Relaxed structures: P63/mmc SrAgP(10-10) on Pnma MoO3(100)

2 cells of SrAgP(10-10) on 5 of MoO3(100), with [0001] along [02-1]; the film is strained by +2.3% and −3.0% in the plane and +0.5% along its normal. The learned potential PET-MAD placed the film on the substrate, for up to three pairs of terminations. DFT then relaxed up to 6 Å on each side of the interface, with the rest of the substrate held and the rest of the film rigid, and the same atoms of each slab alone.

The interface (24 Ag, 30 Mo, 90 O, 24 P and 24 Sr atoms), relaxed in r2SCAN+rVV10:
192
Lattice="-7.3737 3.9015 0 -3.6869 -7.8029 0 0 0 60.48" pbc="T T F"
O -10.141 -3.789 7.744
O -6.455 -3.789 7.744
O -2.768 -3.789 7.744
O -6.455 0.112 7.744
O -2.768 0.112 7.744
Mo -10.141 -3.619 9.401
Mo -6.454 -3.619 9.401
Mo -2.768 -3.619 9.401
Mo -6.454 0.282 9.401
Mo -2.768 0.282 9.401
O -6.456 -5.787 9.617
O -2.769 -5.787 9.617
O -6.456 -1.886 9.617
O -2.769 -1.886 9.617
O -6.456 2.015 9.617
O -8.299 -3.917 9.942
O -4.612 -3.917 9.942
O -8.299 -0.015 9.942
O -4.612 -0.015 9.942
O -0.925 -0.015 9.942
O -10.143 -3.9 11.779
O -6.456 -3.9 11.779
O -2.77 -3.9 11.779
O -6.456 0.001 11.779
O -2.77 0.001 11.779
O -4.614 -5.923 12.078
O -8.301 -2.022 12.078
O -4.614 -2.022 12.078
O -8.3 1.88 12.078
O -4.614 1.88 12.078
Mo -8.297 -4.194 12.306
Mo -4.61 -4.194 12.306
Mo -8.297 -0.292 12.306
Mo -4.61 -0.292 12.306
Mo -0.923 -0.292 12.306
O -8.296 -4.035 13.971
O -4.609 -4.035 13.971
O -8.296 -0.134 13.971
O -4.609 -0.134 13.971
O -0.922 -0.134 13.971
O -6.452 -5.986 14.566
O -10.139 -2.085 14.566
O -6.452 -2.085 14.566
O -2.765 -2.085 14.566
O -6.452 1.817 14.566
Mo -6.452 -6.152 16.232
Mo -10.139 -2.25 16.232
Mo -6.452 -2.25 16.232
Mo -2.765 -2.25 16.232
Mo -6.452 1.651 16.232
O -10.139 -3.984 16.454
O -6.452 -3.984 16.454
O -2.765 -3.984 16.454
O -6.452 -0.082 16.454
O -2.765 -0.082 16.454
O -4.609 -5.853 16.762
O -8.296 -1.951 16.762
O -4.609 -1.951 16.762
O -0.922 -1.951 16.762
O -4.609 1.95 16.762
O -6.452 -5.852 18.583
O -2.765 -5.852 18.583
O -6.452 -1.95 18.583
O -2.765 -1.95 18.583
O -6.452 1.951 18.583
O -8.296 -3.819 18.891
O -4.609 -3.819 18.891
O -8.296 0.082 18.891
O -4.609 0.082 18.891
O -0.922 0.082 18.891
Mo -4.609 -5.553 19.113
Mo -8.296 -1.651 19.113
Mo -4.609 -1.651 19.113
Mo -0.922 -1.651 19.113
Mo -4.609 2.25 19.113
O -4.609 -5.718 20.779
O -8.296 -1.817 20.779
O -4.609 -1.817 20.779
O -0.922 -1.817 20.779
O -4.609 2.085 20.779
O -10.139 -3.767 21.374
O -6.452 -3.767 21.374
O -2.765 -3.767 21.374
O -6.452 0.134 21.374
O -2.765 0.134 21.374
Mo -10.119 -3.6 23.036
Mo -6.456 -3.605 23.035
Mo -2.774 -3.601 23.037
Mo -6.444 0.3 23.036
Mo -2.779 0.3 23.035
O -6.451 -5.773 23.259
O -2.752 -5.77 23.258
O -6.471 -1.874 23.259
O -2.756 -1.87 23.255
O -6.457 2.03 23.255
O -8.292 -3.906 23.569
O -4.611 -3.87 23.57
O -8.296 0.022 23.606
O -4.609 0.009 23.552
O -0.918 0.017 23.592
O -6.438 -0.052 25.35
O -10.116 -3.948 25.35
O -6.482 -3.945 25.411
O -2.749 -3.915 25.408
O -2.785 -0.038 25.364
O -4.594 -5.868 25.632
O -8.314 -2.032 25.75
O -4.614 -2.026 25.785
Mo -0.922 -0.196 25.818
O -8.298 1.925 25.809
O -4.621 1.867 25.829
Mo -4.62 -4.101 25.934
Mo -8.277 -0.262 25.864
Mo -8.302 -4.144 25.981
Mo -4.61 -0.221 25.984
O -0.906 0.12 27.504
O -4.67 -4.102 27.632
O -8.131 -0.097 27.563
O -8.358 -3.973 27.674
O -4.613 -0.141 27.672
Ag -3.552 -6.268 28.9
Ag -1.467 -2.463 29.008
P -2.523 -4.503 30.237
P -0.687 -0.576 30.318
Sr -8.882 -3.529 31.091
Sr -3.503 -1.614 31.281
Sr -7.072 0.368 31.329
Sr -5.328 -5.525 31.377
P -6.226 -2.56 32.517
P -4.375 1.338 32.53
Ag -2.51 -4.536 32.665
Ag -0.644 -0.621 32.721
Ag -7.17 -4.492 33.849
P -3.453 -6.459 33.947
P -1.605 -2.578 33.931
Ag -5.286 -0.621 33.865
Sr -4.37 -3.538 35.151
Sr -8.056 -1.586 35.152
Sr -2.527 0.363 35.151
Sr -6.212 2.315 35.152
Ag -3.448 -6.464 36.429
P -7.133 -4.513 36.413
Ag -1.605 -2.563 36.429
P -5.289 -0.612 36.413
P -2.526 -4.513 37.714
Ag -6.214 -2.561 37.698
P -0.682 -0.611 37.714
Ag -4.37 1.34 37.698
Sr -5.292 -5.489 38.975
Sr -8.977 -3.537 38.976
Sr -3.449 -1.588 38.975
Sr -7.134 0.364 38.976
P -6.211 -2.562 40.237
P -4.367 1.339 40.237
Ag -2.527 -4.513 40.253
Ag -0.683 -0.612 40.253
P -3.448 -6.463 41.538
Ag -7.136 -4.512 41.522
P -1.604 -2.562 41.538
Ag -5.292 -0.611 41.522
Sr -4.37 -3.538 42.799
Sr -8.056 -1.586 42.799
Sr -2.527 0.363 42.799
Sr -6.212 2.315 42.799
Ag -3.448 -6.464 44.076
P -7.133 -4.513 44.061
Ag -1.605 -2.563 44.076
P -5.289 -0.612 44.061
Ag -6.214 -2.561 45.346
Ag -4.37 1.34 45.346
P -2.526 -4.513 45.362
P -0.682 -0.611 45.362
Sr -5.292 -5.489 46.623
Sr -8.977 -3.537 46.623
Sr -3.449 -1.587 46.623
Sr -7.134 0.364 46.623
Ag -2.524 -4.514 47.899
P -6.211 -2.562 47.876
Ag -0.681 -0.612 47.899
P -4.368 1.339 47.876
Ag -7.141 -4.511 49.149
Ag -5.298 -0.609 49.149
P -3.445 -6.463 49.277
P -1.602 -2.562 49.277
Sr -4.348 -3.51 50.369
Sr -8.076 -1.61 50.373
Sr -2.504 0.392 50.369
Sr -6.233 2.291 50.373
P -7.125 -4.508 51.675
P -5.282 -0.607 51.675
Ag -6.211 -2.556 52.699
Ag -4.367 1.346 52.699

The strained slab of P63/mmc SrAgP(10-10) alone (24 Ag, 24 P and 24 Sr atoms), relaxed in r2SCAN+rVV10:
72
Lattice="-7.3737 3.9015 0 -3.6869 -7.8029 0 0 0 38.4" pbc="T T F"
Ag -3.44 -6.495 7.398
Ag -1.596 -2.593 7.397
P -2.516 -4.546 8.408
P -0.673 -0.644 8.41
Sr -5.308 -5.551 9.712
Sr -8.946 -3.542 9.712
Sr -3.464 -1.65 9.712
Sr -7.103 0.36 9.711
P -6.205 -2.597 10.834
P -4.362 1.305 10.833
Ag -2.519 -4.547 10.929
Ag -0.675 -0.645 10.931
P -3.44 -6.497 12.211
Ag -7.127 -4.548 12.197
P -1.596 -2.597 12.211
Ag -5.284 -0.646 12.197
Sr -4.363 -3.572 13.466
Sr -8.049 -1.62 13.466
Sr -2.52 0.329 13.466
Sr -6.205 2.281 13.466
Ag -3.441 -6.498 14.743
P -7.125 -4.547 14.728
Ag -1.598 -2.596 14.743
P -5.282 -0.646 14.728
P -2.519 -4.547 16.029
Ag -6.207 -2.595 16.013
P -0.675 -0.645 16.029
Ag -4.363 1.306 16.013
Sr -5.285 -5.523 17.29
Sr -8.97 -3.571 17.29
Sr -3.441 -1.621 17.29
Sr -7.127 0.33 17.29
Ag -2.519 -4.547 18.567
P -6.204 -2.596 18.552
Ag -0.676 -0.646 18.567
P -4.36 1.305 18.552
Ag -7.128 -4.546 19.837
Ag -5.285 -0.645 19.837
P -3.44 -6.497 19.852
P -1.597 -2.596 19.852
Sr -4.363 -3.572 21.113
Sr -8.049 -1.62 21.114
Sr -2.52 0.329 21.113
Sr -6.205 2.281 21.114
Ag -3.441 -6.498 22.391
P -7.125 -4.547 22.376
Ag -1.598 -2.596 22.391
P -5.282 -0.646 22.376
P -2.519 -4.547 23.676
Ag -6.207 -2.595 23.661
P -0.675 -0.645 23.676
Ag -4.363 1.306 23.661
Sr -5.285 -5.523 24.937
Sr -8.97 -3.571 24.938
Sr -3.441 -1.621 24.937
Sr -7.127 0.33 24.938
Ag -2.517 -4.548 26.214
P -6.204 -2.596 26.191
Ag -0.674 -0.646 26.214
P -4.361 1.305 26.191
Ag -7.134 -4.545 27.464
Ag -5.291 -0.643 27.464
P -3.438 -6.497 27.591
P -1.594 -2.596 27.591
Sr -4.34 -3.544 28.683
Sr -8.069 -1.644 28.688
Sr -2.497 0.357 28.683
Sr -6.226 2.257 28.688
P -7.118 -4.542 29.989
P -5.275 -0.641 29.989
Ag -6.203 -2.59 31.014
Ag -4.36 1.312 31.014
